Relaxed structures from a DFT study of Al on Zr's site next to F on O's site in ZrO2 (P21/c)

They can include metastable forms and reference structures, such as a clean host or a free molecule. Learned potentials proposed many of the starting structures, and made any amorphous part.

A periodic cell (1 Al, 1 F, 95 O and 47 Zr atoms), relaxed in HSE06:
144
Lattice="-4.2653 -10.3944 -5.2491 4.2653 -10.3944 5.2491 -11.1837 5.1972 5.2491" pbc="T T T"
Zr -3.386 -10.225 -3.78
O -4.93 -9.073 -2.8
O -4.474 -6.533 -2.505
O -4.5 -11.729 -2.438
O -7.748 -9.489 -1.856
O -2.611 -9.503 -1.854
O -2.595 -4.253 -1.855
O -2.595 -14.694 -1.839
Zr -6.053 -10.612 -1.518
Zr -6.055 -5.439 -1.529
Zr -3.798 -13.22 -1.079
Zr -8.958 -8.018 -1.101
Zr -3.792 -8.028 -1.122
O -2.095 -17.292 -0.793
O -7.255 -12.081 -0.781
O -2.097 -12.096 -0.778
O -12.419 -6.869 -0.776
O -7.254 -6.9 -0.783
O -2.106 -6.881 -0.789
O -5.371 -14.335 -0.117
O -0.217 -14.343 -0.12
O -10.522 -9.121 -0.128
O -5.366 -9.126 -0.139
O -0.235 -9.122 -0.133
O -0.254 -3.951 -0.116
O -10.532 -3.934 -0.125
O -5.373 -3.93 -0.144
O -10.07 -6.464 0.117
O -4.923 -6.455 0.127
O -4.926 -11.662 0.15
O -3.03 -3.48 0.728
O -3.034 -13.902 0.795
O -8.184 -8.705 0.779
O -3.037 -8.697 0.777
O -13.383 -3.502 0.774
O -8.192 -3.501 0.781
Zr -1.348 -17.99 1.081
Zr -6.496 -12.773 1.107
Zr -1.335 -12.768 1.097
Zr -11.647 -7.581 1.094
Zr -6.486 -7.572 1.103
Zr -1.334 -7.577 1.095
Zr -11.662 -2.377 1.087
Zr -6.502 -2.367 1.103
Zr -1.294 -2.396 1.165
Zr -4.25 -15.381 1.524
Zr 0.9 -15.376 1.517
Zr -9.395 -10.174 1.526
Zr -4.247 -10.171 1.526
Zr 0.91 -10.166 1.522
Zr -9.405 -4.979 1.522
Zr -4.23 -4.964 1.516
Zr 0.915 -4.979 1.514
Zr -4.242 0.211 1.521
O -2.541 -16.519 1.836
O -7.698 -11.298 1.848
O -2.535 -11.291 1.838
O -12.834 -6.099 1.842
O -7.699 -6.105 1.842
O -2.538 -6.093 1.834
O -7.705 -0.887 1.825
O -2.541 -0.915 1.824
O -5.814 -14.259 2.5
O -0.675 -14.263 2.507
O -10.964 -9.061 2.502
O -5.814 -9.058 2.5
O -0.641 -9.071 2.502
O -10.973 -3.855 2.494
O -5.807 -3.858 2.482
O -0.655 -3.862 2.515
O -5.815 1.337 2.494
O -5.366 -16.924 2.743
O -10.51 -11.73 2.736
O -10.508 -6.527 2.749
O -0.213 -6.541 2.744
O -10.53 -1.311 2.744
O -5.373 -1.325 2.735
O -5.364 -11.726 2.76
O -0.2 -11.738 2.752
O -5.364 -6.521 2.762
O -8.62 -14.661 3.375
O -3.487 -14.702 3.408
O -8.632 -9.483 3.416
O -3.48 -9.485 3.406
O 1.742 -9.479 3.39
O -8.633 -4.285 3.393
O -3.462 -4.271 3.382
O -8.651 0.934 3.4
Zr -6.936 -15.814 3.721
Zr -12.072 -10.619 3.716
Zr -6.938 -10.62 3.74
Zr -1.784 -10.612 3.724
Zr -12.091 -5.412 3.715
Zr -6.938 -5.412 3.724
Zr -1.776 -5.432 3.727
Zr -12.084 -0.211 3.73
Zr -6.958 -0.187 3.708
Zr -9.864 -13.25 4.138
Zr -4.694 -13.215 4.15
Zr 0.405 -13.241 4.133
Zr 0.497 -8.048 4.132
Zr -9.85 -2.812 4.135
Zr -4.69 -2.812 4.136
Zr -9.834 -8.007 4.153
Zr -4.703 -8.02 4.159
Zr -9.901 2.458 4.17
F 2.207 -12.038 4.429
O -8.148 -1.681 4.441
O -8.151 -12.093 4.469
O -2.981 -12.096 4.458
O -8.147 -6.867 4.49
O -2.999 -6.882 4.466
O -11.397 -14.516 4.964
O -6.266 -9.129 5.136
O -1.104 -9.14 5.119
O -6.252 -3.93 5.101
O -10.959 -11.697 5.367
O -5.813 -11.664 5.379
O -0.64 -11.672 5.361
O -10.951 -6.46 5.376
O -5.814 -6.472 5.415
O -0.653 -6.469 5.369
O -10.953 -1.269 5.367
O -5.807 -1.252 5.356
O -10.888 3.75 5.555
O -3.919 -8.702 6.02
O 1.221 -8.704 6.021
O -9.081 -3.49 6.004
O -3.928 -3.506 6.016
O -9.055 1.665 6.019
O -9.092 -8.664 6.055
Zr -2.219 -7.579 6.34
Zr -7.379 -2.353 6.311
Zr -7.406 -7.521 6.405
Zr -5.147 -10.147 6.784
Zr -5.131 -4.981 6.775
O -8.587 -11.281 7.084
O -3.446 -6.118 7.096
O -8.555 -6.02 7.137
O -8.58 -0.905 7.085
O -6.744 -3.84 7.695
O -6.707 -8.995 7.764
O -6.346 -6.383 8.116
Al -7.782 -5.09 8.623

A periodic cell (1 Al, 1 F, 95 O and 47 Zr atoms), relaxed in DD-r2SCAN (20.6% exact exchange):
144
Lattice="-4.2734 -10.3983 -5.2344 4.2734 -10.3983 5.2344 -11.1317 5.1992 5.2344" pbc="T T T"
Zr -3.395 -10.234 -3.764
O -4.936 -9.075 -2.779
O -4.462 -6.538 -2.503
O -4.489 -11.734 -2.436
O -2.613 -14.724 -1.811
O -7.751 -9.516 -1.828
O -2.628 -9.528 -1.826
O -2.605 -4.27 -1.833
Zr -6.04 -10.612 -1.51
Zr -6.042 -5.437 -1.524
Zr -3.794 -13.221 -1.073
Zr -8.938 -8.018 -1.096
Zr -3.789 -8.026 -1.115
O -2.075 -17.324 -0.809
O -7.223 -12.11 -0.793
O -2.079 -12.124 -0.793
O -12.371 -6.896 -0.791
O -7.219 -6.927 -0.798
O -2.088 -6.904 -0.803
O -0.229 -19.719 -0.269
O -5.364 -14.343 -0.109
O -0.226 -14.349 -0.111
O -10.5 -9.128 -0.12
O -5.36 -9.132 -0.128
O -0.243 -9.128 -0.124
O -0.261 -3.952 -0.108
O -10.511 -3.938 -0.116
O -5.363 -3.932 -0.135
O -4.905 -11.666 0.146
O -10.034 -6.465 0.112
O -4.901 -6.456 0.122
O -3.03 -3.461 0.74
O -3.039 -13.885 0.814
O -8.175 -8.687 0.798
O -3.043 -8.678 0.798
O -13.361 -3.483 0.794
O -8.182 -3.482 0.799
Zr -1.336 -18.008 1.077
Zr -6.473 -12.785 1.107
Zr -1.326 -12.779 1.096
Zr -11.609 -7.59 1.093
Zr -6.462 -7.581 1.102
Zr -1.325 -7.586 1.094
Zr -11.626 -2.385 1.086
Zr -6.478 -2.374 1.102
Zr -1.285 -2.399 1.162
Zr -4.231 -15.394 1.521
Zr 0.901 -15.387 1.514
Zr -9.365 -10.185 1.524
Zr -4.231 -10.181 1.525
Zr 0.912 -10.176 1.522
Zr -9.374 -4.987 1.519
Zr -4.213 -4.971 1.514
Zr 0.915 -4.987 1.513
Zr -4.226 0.205 1.519
O -2.509 -16.506 1.812
O -7.653 -11.282 1.826
O -2.505 -11.273 1.816
O -12.777 -6.08 1.819
O -7.654 -6.086 1.82
O -2.507 -6.073 1.812
O -7.66 -0.867 1.803
O -2.513 -0.898 1.805
O -5.795 -14.265 2.501
O -0.67 -14.266 2.508
O -10.931 -9.064 2.503
O -5.797 -9.06 2.503
O -0.638 -9.074 2.504
O -10.94 -3.856 2.495
O -5.789 -3.859 2.484
O -0.65 -3.861 2.516
O -5.797 1.339 2.496
O -5.334 -16.933 2.731
O -10.463 -11.74 2.724
O -5.331 -11.734 2.748
O -0.182 -11.744 2.741
O -10.462 -6.532 2.737
O -5.33 -6.525 2.749
O -0.194 -6.546 2.733
O -10.483 -1.316 2.732
O -5.34 -1.329 2.725
O -8.598 -14.689 3.388
O -3.479 -14.732 3.42
O -8.613 -9.51 3.428
O -3.475 -9.512 3.419
O 1.736 -9.508 3.402
O -8.612 -4.31 3.405
O -3.454 -4.292 3.391
O -8.629 0.909 3.412
Zr -6.9 -15.816 3.712
Zr -12.023 -10.619 3.708
Zr -6.904 -10.62 3.732
Zr -1.765 -10.612 3.716
Zr -12.042 -5.409 3.707
Zr -6.903 -5.41 3.715
Zr -1.755 -5.429 3.718
Zr -12.033 -0.206 3.721
Zr -6.922 -0.185 3.701
Zr -9.825 -13.252 4.129
Zr -4.666 -13.216 4.14
Zr 0.42 -13.239 4.123
Zr -9.792 -8.006 4.143
Zr 0.509 -8.048 4.123
Zr -9.807 -2.81 4.126
Zr -4.663 -2.809 4.129
Zr -4.677 -8.018 4.15
Zr -9.856 2.46 4.159
O -8.097 -12.121 4.439
O -2.939 -12.125 4.428
F 2.238 -12.048 4.398
O -2.958 -6.906 4.436
O -8.091 -1.707 4.412
O -8.091 -6.892 4.461
O -6.239 -9.135 5.131
O -1.089 -9.146 5.113
O -6.224 -3.935 5.099
O -10.9 -11.697 5.347
O -0.611 -11.674 5.342
O -0.622 -6.472 5.35
O -10.894 -1.267 5.348
O -5.764 -1.253 5.338
O -5.77 -11.668 5.359
O -10.894 -6.46 5.357
O -5.77 -6.474 5.397
O -10.832 3.757 5.532
O -3.902 -8.685 6.024
O 1.224 -8.686 6.026
O -9.049 -3.471 6.009
O -3.912 -3.488 6.022
O -9.021 1.684 6.024
O -9.06 -8.648 6.056
Zr -2.188 -7.588 6.324
Zr -7.333 -2.363 6.299
Zr -7.36 -7.532 6.389
Zr -5.108 -10.159 6.766
Zr -5.097 -4.989 6.764
O -8.519 -11.263 7.047
O -8.512 -0.885 7.049
O -3.396 -6.101 7.061
O -8.492 -6.008 7.104
O -6.665 -8.999 7.75
O -6.709 -3.845 7.69
O -6.298 -6.388 8.094
Al -7.738 -5.1 8.611

A periodic cell (1 Al, 1 F, 95 O and 47 Zr atoms), relaxed in r2SCAN:
144
Lattice="-4.2817 -10.4501 -5.2588 4.2817 -10.4501 5.2588 -11.1779 5.2251 5.2588" pbc="T T T"
Zr -3.404 -10.281 -3.784
O -4.953 -9.119 -2.793
O -4.472 -6.571 -2.513
O -4.498 -11.793 -2.446
O -2.619 -14.801 -1.815
O -7.775 -9.566 -1.832
O -2.634 -9.578 -1.83
O -2.611 -4.292 -1.838
Zr -6.058 -10.67 -1.514
Zr -6.059 -5.468 -1.528
Zr -3.807 -13.292 -1.08
Zr -8.971 -8.062 -1.104
Zr -3.802 -8.071 -1.122
O -2.08 -17.414 -0.817
O -7.247 -12.173 -0.801
O -2.085 -12.188 -0.802
O -7.244 -6.964 -0.806
O -12.414 -6.934 -0.8
O -2.095 -6.94 -0.812
O -0.23 -19.825 -0.272
O -5.387 -14.415 -0.11
O -0.23 -14.422 -0.113
O -10.54 -9.174 -0.121
O -5.382 -9.177 -0.13
O -0.248 -9.173 -0.127
O -10.551 -3.959 -0.118
O -5.384 -3.952 -0.138
O -0.264 -3.972 -0.11
O -4.919 -11.723 0.148
O -10.066 -6.497 0.114
O -4.915 -6.486 0.124
O -3.04 -3.475 0.746
O -3.051 -13.952 0.823
O -8.205 -8.727 0.807
O -3.055 -8.718 0.806
O -13.41 -3.496 0.802
O -8.212 -3.497 0.808
Zr -1.341 -18.091 1.085
Zr -6.496 -12.844 1.115
Zr -1.331 -12.837 1.103
Zr -11.649 -7.623 1.101
Zr -6.484 -7.613 1.11
Zr -1.329 -7.618 1.101
Zr -11.667 -2.392 1.094
Zr -6.501 -2.381 1.109
Zr -1.289 -2.406 1.169
Zr -4.251 -15.466 1.526
Zr 0.9 -15.459 1.519
Zr -9.402 -10.231 1.528
Zr -4.25 -10.226 1.529
Zr 0.908 -10.222 1.524
Zr -9.411 -5.007 1.524
Zr -4.231 -4.989 1.518
Zr 0.915 -5.007 1.518
Zr -4.244 0.209 1.524
O -2.521 -16.585 1.817
O -7.682 -11.335 1.83
O -2.517 -11.326 1.82
O -12.823 -6.106 1.822
O -7.683 -6.113 1.824
O -2.519 -6.1 1.816
O -7.69 -0.868 1.807
O -2.523 -0.899 1.81
O -5.822 -14.335 2.512
O -0.679 -14.337 2.518
O -10.976 -9.109 2.514
O -5.824 -9.104 2.514
O -0.648 -9.118 2.514
O -10.985 -3.875 2.505
O -5.816 -3.878 2.494
O -0.658 -3.879 2.526
O -5.824 1.346 2.506
O -5.353 -17.018 2.745
O -10.5 -11.8 2.738
O -0.195 -6.58 2.747
O -10.521 -1.323 2.746
O -5.359 -1.337 2.739
O -5.351 -11.793 2.763
O -0.184 -11.803 2.754
O -10.499 -6.566 2.75
O -5.349 -6.559 2.765
O -8.634 -14.766 3.408
O -3.496 -14.807 3.441
O -8.648 -9.561 3.448
O -3.492 -9.562 3.439
O 1.735 -9.559 3.421
O -8.647 -4.335 3.426
O -3.471 -4.317 3.412
O -8.665 0.91 3.433
Zr -6.928 -15.9 3.732
Zr -12.068 -10.678 3.727
Zr -1.774 -10.669 3.735
Zr -1.764 -5.461 3.738
Zr -12.087 -5.441 3.726
Zr -6.931 -5.443 3.735
Zr -12.078 -0.212 3.74
Zr -6.95 -0.191 3.721
Zr -6.932 -10.678 3.752
Zr -9.867 -13.323 4.147
Zr 0.415 -13.308 4.14
Zr 0.504 -8.094 4.14
Zr -9.849 -2.828 4.143
Zr -4.687 -2.828 4.146
Zr -4.69 -13.287 4.158
Zr -9.835 -8.051 4.16
Zr -4.701 -8.063 4.168
Zr -9.899 2.469 4.176
O -2.956 -12.187 4.445
F 2.245 -12.104 4.413
O -8.124 -1.719 4.428
O -8.131 -12.185 4.456
O -8.125 -6.931 4.477
O -2.974 -6.944 4.453
O -1.103 -9.192 5.135
O -6.256 -3.956 5.122
O -6.27 -9.182 5.153
O -10.942 -11.755 5.374
O -5.794 -11.725 5.386
O -0.616 -11.731 5.368
O -10.936 -6.491 5.382
O -5.795 -6.507 5.426
O -0.628 -6.503 5.376
O -10.937 -1.272 5.374
O -5.788 -1.258 5.365
O -10.873 3.775 5.559
O -9.09 -3.486 6.041
O -9.1 -8.688 6.088
O -3.923 -8.725 6.057
O 1.222 -8.728 6.058
O -3.934 -3.502 6.055
O -9.06 1.695 6.058
Zr -7.365 -2.371 6.33
Zr -7.394 -7.565 6.421
Zr -2.201 -7.621 6.356
Zr -5.137 -10.205 6.795
Zr -5.125 -5.009 6.793
O -8.558 -11.316 7.075
O -3.417 -6.129 7.089
O -8.534 -6.035 7.132
O -8.552 -0.887 7.077
O -6.748 -3.866 7.726
O -6.701 -9.042 7.784
O -6.333 -6.42 8.137
Al -7.778 -5.132 8.654

The perfect supercell (192 O and 96 Zr atoms), relaxed in r2SCAN:
288
Lattice="12.0494 0 -10.5175 -14.5882 -5.2251 -5.2588 -8.5635 10.4501 -10.5175" pbc="T T T"
Zr -10.202 5.445 -24.767
O -6.626 6.569 -23.781
O -11.299 3.881 -23.548
O -9.452 6.098 -22.848
O -4.299 6.098 -22.848
Zr -12.875 5.005 -22.562
Zr -7.722 5.005 -22.562
Zr -5.485 7.618 -22.138
O -8.908 3.486 -21.852
O -7.062 1.268 -21.151
O -7.062 6.493 -21.151
O -1.908 6.493 -21.151
O -11.734 3.957 -20.919
O -6.581 3.957 -20.919
O -1.428 9.182 -20.919
O -9.888 1.739 -20.218
O -4.735 1.739 -20.218
O -9.888 6.964 -20.218
O -4.735 6.964 -20.218
O 0.418 6.965 -20.218
Zr -13.311 2.833 -19.932
Zr -8.158 2.833 -19.932
Zr -3.004 2.833 -19.932
Zr -3.004 8.058 -19.932
Zr 2.149 8.058 -19.932
Zr -5.921 0.22 -19.509
Zr -16.227 5.445 -19.509
Zr -11.074 5.445 -19.509
Zr -5.921 5.445 -19.509
Zr -0.767 5.445 -19.509
O -14.497 4.352 -19.222
O -9.343 4.352 -19.222
O -4.19 4.352 -19.223
O 0.963 9.577 -19.222
O -7.497 1.344 -18.522
O -2.344 1.344 -18.522
O -12.65 6.569 -18.522
O -7.497 6.569 -18.522
O -2.344 6.57 -18.522
O 2.809 6.569 -18.522
O -7.017 -1.344 -18.289
O -17.323 3.881 -18.289
O -12.17 3.881 -18.289
O -7.017 3.881 -18.289
O -1.864 3.881 -18.289
O -1.864 9.106 -18.289
O -10.324 0.873 -17.589
O -5.171 0.873 -17.589
O -0.017 0.873 -17.589
O -15.477 6.098 -17.589
O -10.324 6.098 -17.589
O -5.171 6.098 -17.589
O -0.017 6.098 -17.589
O 5.136 6.098 -17.589
Zr -8.593 -0.22 -17.303
Zr -3.44 -0.22 -17.303
Zr -18.9 5.005 -17.303
Zr -13.747 5.005 -17.303
Zr -8.593 5.005 -17.303
Zr -3.44 5.005 -17.303
Zr 1.713 5.005 -17.303
Zr -11.51 2.393 -16.879
Zr -6.356 2.393 -16.879
Zr -1.203 2.393 -16.879
Zr -11.51 7.618 -16.879
Zr -6.356 7.618 -16.879
Zr -1.203 7.618 -16.879
Zr 3.95 7.618 -16.879
O -4.626 -1.739 -16.593
O -14.933 3.486 -16.593
O -9.779 3.486 -16.593
O -4.626 3.486 -16.593
O 0.527 3.486 -16.593
O -4.626 8.711 -16.593
O 0.527 8.711 -16.593
O -2.78 -3.957 -15.893
O -13.086 1.268 -15.893
O -7.933 1.268 -15.893
O -2.78 1.268 -15.893
O 2.373 1.268 -15.893
O -13.086 6.493 -15.893
O -7.933 6.493 -15.893
O -2.78 6.493 -15.893
O 2.373 6.493 -15.893
O -7.453 -1.268 -15.66
O -2.299 -1.268 -15.66
O -17.759 3.957 -15.66
O -12.606 3.957 -15.66
O -7.453 3.957 -15.66
O -2.299 3.957 -15.66
O 2.854 3.957 -15.66
O -7.453 9.182 -15.66
O -2.299 9.182 -15.66
O -5.606 -3.486 -14.96
O -0.453 -3.486 -14.959
O -15.913 1.739 -14.959
O -10.76 1.739 -14.959
O -5.606 1.739 -14.96
O -0.453 1.739 -14.96
O 4.7 1.739 -14.959
O -15.913 6.964 -14.959
O -10.76 6.965 -14.959
O -5.606 6.965 -14.959
O -0.453 6.965 -14.96
Zr -9.029 -2.392 -14.673
Zr -3.876 -2.392 -14.673
Zr 1.277 -2.392 -14.673
Zr -19.336 2.833 -14.673
Zr -14.182 2.833 -14.673
Zr -9.029 2.833 -14.673
Zr -3.876 2.833 -14.673
Zr 1.277 2.833 -14.673
Zr 6.431 2.833 -14.673
Zr -9.029 8.058 -14.673
Zr -3.876 8.058 -14.673
Zr -11.945 0.22 -14.25
Zr -6.792 0.22 -14.25
Zr -1.639 0.22 -14.25
Zr 3.514 0.22 -14.25
Zr -17.099 5.445 -14.25
Zr -11.945 5.445 -14.25
Zr -6.792 5.445 -14.25
Zr -1.639 5.445 -14.25
Zr 3.514 5.445 -14.25
O -10.215 -0.873 -13.964
O -5.062 -0.873 -13.964
O 0.092 -0.873 -13.964
O -20.521 4.352 -13.964
O -15.368 4.352 -13.964
O -10.215 4.352 -13.964
O -5.062 4.352 -13.964
O 0.092 4.352 -13.964
O 5.245 4.352 -13.964
O -5.062 9.577 -13.964
O -3.215 -3.881 -13.263
O -13.522 1.344 -13.263
O -8.369 1.344 -13.263
O -3.215 1.344 -13.263
O 1.938 1.344 -13.263
O 7.091 1.344 -13.263
O -13.522 6.57 -13.263
O -8.369 6.57 -13.263
O -3.216 6.57 -13.263
O 1.938 6.57 -13.263
O -13.042 -1.344 -13.031
O -7.888 -1.344 -13.031
O -2.735 -1.344 -13.031
O 2.418 -1.344 -13.031
O -18.195 3.881 -13.031
O -13.042 3.881 -13.031
O -7.888 3.881 -13.031
O -2.735 3.881 -13.031
O 2.418 3.881 -13.031
O -7.888 9.106 -13.031
O -6.042 -4.352 -12.33
O -16.349 0.873 -12.33
O -11.195 0.873 -12.33
O -6.042 0.873 -12.33
O -0.889 0.873 -12.33
O 4.264 0.873 -12.33
O 9.418 0.873 -12.33
O -11.195 6.098 -12.33
O -6.042 6.098 -12.33
O -0.889 6.098 -12.33
Zr -14.618 -0.22 -12.044
Zr -9.465 -0.22 -12.044
Zr -4.312 -0.22 -12.044
Zr 0.842 -0.22 -12.044
Zr 5.995 -0.22 -12.044
Zr -14.618 5.005 -12.044
Zr -9.465 5.005 -12.044
Zr -4.312 5.005 -12.044
Zr 0.842 5.005 -12.044
Zr -7.228 -2.832 -11.62
Zr -2.075 -2.833 -11.62
Zr -17.534 2.393 -11.62
Zr -12.381 2.393 -11.62
Zr -7.228 2.393 -11.62
Zr -2.075 2.393 -11.62
Zr 3.079 2.393 -11.62
Zr 8.232 2.393 -11.62
Zr -12.381 7.618 -11.62
Zr -7.228 7.618 -11.62
Zr -2.075 7.618 -11.62
O -10.651 -1.739 -11.334
O -5.497 -1.739 -11.334
O -0.344 -1.739 -11.334
O 4.809 -1.739 -11.334
O -15.804 3.486 -11.334
O -10.651 3.486 -11.334
O -5.498 3.486 -11.334
O -0.344 3.486 -11.334
O 4.809 3.486 -11.334
O -10.651 8.711 -11.334
O -5.498 8.711 -11.334
O -8.804 -3.957 -10.634
O -3.651 -3.957 -10.634
O -13.958 1.268 -10.634
O -8.805 1.268 -10.634
O -3.651 1.268 -10.634
O 1.502 1.268 -10.634
O 6.655 1.268 -10.634
O -8.805 6.494 -10.634
O -3.651 6.493 -10.634
O -13.477 -1.268 -10.401
O -8.324 -1.268 -10.401
O -3.171 -1.268 -10.401
O 1.982 -1.268 -10.401
O -13.477 3.957 -10.401
O -8.324 3.957 -10.401
O -3.171 3.957 -10.401
O 1.982 3.957 -10.401
O -8.324 9.182 -10.401
O -11.631 -3.486 -9.701
O -6.478 -3.486 -9.701
O -11.631 1.739 -9.701
O -6.478 1.739 -9.701
O -1.325 1.739 -9.701
O 3.829 1.739 -9.701
O -6.478 6.965 -9.701
Zr -15.054 -2.392 -9.415
Zr -9.901 -2.392 -9.415
Zr -4.747 -2.392 -9.415
Zr 0.406 -2.392 -9.415
Zr -9.901 2.833 -9.415
Zr -4.747 2.833 -9.415
Zr 0.406 2.833 -9.415
Zr -12.817 0.22 -8.991
Zr -7.664 0.22 -8.991
Zr -2.51 0.22 -8.991
Zr 2.643 0.22 -8.991
Zr 7.796 0.22 -8.991
Zr -7.664 5.445 -8.991
Zr -2.51 5.445 -8.991
O -16.24 -0.873 -8.705
O -11.086 -0.873 -8.705
O -5.933 -0.873 -8.705
O -0.78 -0.873 -8.705
O 4.373 -0.873 -8.705
O -11.086 4.352 -8.705
O -5.933 4.352 -8.705
O -0.78 4.352 -8.705
O -9.24 -3.881 -8.004
O -9.24 1.344 -8.004
O -4.087 1.344 -8.004
O 1.066 1.344 -8.004
O 6.219 1.344 -8.004
O -4.087 6.569 -8.004
O -13.913 -1.344 -7.772
O -8.76 -1.344 -7.772
O -3.607 -1.344 -7.772
O 1.547 -1.344 -7.772
O -8.76 3.881 -7.772
O -3.607 3.881 -7.772
O -12.067 -4.352 -7.071
O -6.914 0.873 -7.071
O -1.76 0.873 -7.071
O 3.393 0.873 -7.071
Zr -10.336 -0.22 -6.785
Zr -5.183 -0.22 -6.785
Zr -0.03 -0.22 -6.785
Zr 5.123 -0.22 -6.785
Zr -5.183 5.005 -6.785
Zr -13.253 -2.833 -6.362
Zr -8.099 -2.832 -6.362
Zr -8.099 2.393 -6.362
Zr -2.946 2.393 -6.362
Zr 2.207 2.393 -6.362
O -11.522 -1.739 -6.075
O -6.369 -1.739 -6.076
O -1.216 -1.739 -6.076
O -6.369 3.486 -6.075
O -1.216 3.486 -6.076
O -9.676 -3.957 -5.375
O -4.523 1.268 -5.375
O 0.63 1.268 -5.375
O -9.196 -1.268 -5.142
O -4.042 -1.268 -5.142
O -4.042 3.957 -5.142
O -2.196 1.739 -4.442
Zr -5.619 -2.392 -4.156
Zr -3.382 0.22 -3.732
Zr 1.771 0.22 -3.732
O -6.805 -0.873 -3.446
O -1.651 -0.873 -3.446
O 0.195 1.344 -2.746
O -4.478 -1.344 -2.513
Zr -0.901 -0.22 -1.526
